Relaxed structures from a DFT study of the aqueous cleavage of the Si-O bond of SiF3-OSi(NH2)3 (a cluster model of silicon oxynitride) by OH⁻; 3 further explicit waters

They can include metastable forms and fragments. Learned potentials proposed many of the starting structures.

The reactants' complex (3 F, 13 H, 3 N, 5 O and 2 Si atoms, charge -1, singlet), relaxed in B3LYP-D4 in a continuum of water:
26
pbc="F F F"
N 0.29 -0.908 3.11
Si 0.024 -0.936 1.433
N -1.078 0.303 1.045
N -0.389 -2.496 0.834
O 1.416 -0.585 0.57
Si 2.33 -0.282 -0.667
F 1.692 0.696 -1.739
F 3.684 0.415 -0.207
F 2.773 -1.593 -1.448
O 0.388 2.78 0.702
O -0.528 -1.726 -2.014
O -0.703 3.011 -1.849
O -1.663 0.644 -1.801
H 0.695 -1.712 3.583
H 0.524 -0.041 3.591
H -1.873 0.438 1.669
H -1.372 0.412 0.055
H -1.265 -2.906 1.157
H 0.336 -3.215 0.831
H -0.081 1.948 0.947
H -0.539 -2.077 -1.098
H -0.983 -0.825 -1.947
H -0.062 3.037 -2.574
H -1.104 2.053 -1.87
H -2.585 0.63 -2.094
H 0.074 2.939 -0.22

The products' complex (3 F, 13 H, 3 N, 5 O and 2 Si atoms, charge -1, singlet), relaxed in B3LYP-D4 in a continuum of water:
26
pbc="F F F"
N -1.216 1.367 -0.299
Si 0.379 1.935 -0.707
N 0.547 3.402 -1.582
N 1.16 2.072 0.831
O 1.063 0.828 -1.705
Si -1.597 -2.425 0.439
F -3.158 -2.952 0.511
F -1.285 -3.273 1.895
F -1.954 -1.656 -1.039
O 1.516 -0.615 1.762
O -0.453 -3.356 -0.373
O 1.745 -1.63 -0.815
O -1.197 -0.996 1.184
H -1.775 1.997 0.28
H -1.79 1.092 -1.098
H 0.318 3.418 -2.575
H 0.251 4.271 -1.142
H 2.005 2.643 0.876
H 0.567 2.303 1.629
H 1.52 0.332 1.47
H 0.56 -0.842 1.72
H 1.002 -2.271 -0.805
H 1.236 -0.099 -1.392
H -0.038 -4.023 0.194
H -1.224 -0.176 0.611
H 1.815 -1.346 0.129

An intermediate (3 F, 13 H, 3 N, 5 O and 2 Si atoms, charge -1, singlet), relaxed in B3LYP-D4 in a continuum of water:
26
pbc="F F F"
N 1.491 1.427 -0.465
Si 1.51 -0.046 0.455
N 1.529 -1.314 -0.712
N 2.763 -0.37 1.575
O 0.142 -0.038 1.343
Si -1.293 0.675 1.71
F -0.623 2.235 1.75
F -1.658 0.8 3.305
F -2.08 -0.876 1.712
O -2.373 1.208 0.541
O -1.785 -0.99 -2.684
O -1.085 -2.47 -0.379
O -0.96 1.57 -1.888
H 2.281 1.58 -1.093
H 1.334 2.279 0.075
H 1.452 -1.079 -1.701
H 2.178 -2.089 -0.583
H 3.725 -0.449 1.248
H 2.734 0.065 2.495
H -0.052 1.508 -1.487
H -1.601 -1.531 -1.884
H -0.157 -2.132 -0.452
H -1.464 -0.091 -2.443
H -1.454 -1.984 0.385
H -3.012 0.53 0.275
H -1.542 1.583 -1.099

An intermediate (3 F, 13 H, 3 N, 5 O and 2 Si atoms, charge -1, singlet), relaxed in B3LYP-D4 in a continuum of water:
26
pbc="F F F"
N -0.145 -0.122 -3.098
Si -0.397 -0.393 -1.422
N -1.671 0.668 -0.888
N -0.903 -1.973 -0.888
O 0.995 -0.088 -0.665
Si 1.774 1.088 0.341
F 1.775 -0.045 1.658
F 2.402 2.241 1.423
F 1.5 2.324 -0.807
O 0.011 1.655 1.03
O 3.363 0.692 -0.197
O -0.246 -1.858 1.873
O -1.089 0.388 3.164
H 0.777 -0.303 -3.49
H -0.869 -0.373 -3.769
H -2.006 1.374 -1.543
H -2.464 0.262 -0.393
H -1.844 -2.262 -1.16
H -0.264 -2.739 -1.109
H -2.044 0.551 3.135
H -0.706 1.426 0.359
H 3.331 0.018 -0.888
H -0.96 -0.503 2.749
H 0.568 -1.321 1.768
H -0.589 -1.935 0.943
H -0.299 1.229 1.874

An intermediate (3 F, 13 H, 3 N, 5 O and 2 Si atoms, charge -1, singlet), relaxed in B3LYP-D4 in a continuum of water:
26
pbc="F F F"
N -0.015 -0.971 -1.327
Si 1.529 -0.073 -0.86
N 2.699 -1.303 -0.926
N 1.907 1.107 -2.014
O 1.132 0.563 0.548
Si -0.16 1.576 1.208
F -1.384 2.579 1.93
F 0.914 2.086 2.46
F 0.36 2.93 0.26
O -1.305 1.154 -0.116
O -3.258 -0.701 0.177
O -0.903 -2.207 1.092
O -0.712 0.193 2.164
H -0.044 -1.356 -2.275
H -0.243 -1.717 -0.642
H 2.544 -2.197 -0.462
H 3.688 -1.06 -0.92
H 2.214 0.885 -2.957
H 1.515 2.042 -1.938
H -1.509 1.929 -0.656
H -0.767 -0.262 -1.199
H -2.595 0.034 0.09
H -0.562 -2.869 1.709
H -2.712 -1.441 0.499
H -1.547 0.397 2.606
H -0.786 -1.315 1.547

An intermediate (3 F, 13 H, 3 N, 5 O and 2 Si atoms, charge -1, singlet), relaxed in B3LYP-D4 in a continuum of water:
26
pbc="F F F"
N -0.707 -0.039 1.795
Si -0.759 -1.297 0.653
N 0.855 -1.944 0.631
N -2.093 -2.283 1.081
O -1.049 -0.919 -0.923
Si -0.669 -0.27 -2.36
F -1.582 0.99 -2.87
F 0.658 -0.862 -3.117
F -1.631 -1.309 -3.264
O 0.458 1.012 -1.703
O 2.372 0.326 -0.152
O 1.465 2.102 1.497
O -0.266 2.887 -0.138
H -1.575 0.388 2.11
H 0.062 0.635 1.813
H 1.209 -2.301 1.519
H 1.056 -2.632 -0.095
H -2.467 -2.943 0.403
H -2.151 -2.667 2.022
H -1.13 2.73 0.271
H 1.967 -0.516 0.184
H 1.284 0.697 -1.171
H 2.107 1.033 0.542
H 2.069 2.793 1.803
H 0.061 1.771 -1.128
H 0.455 2.618 0.597
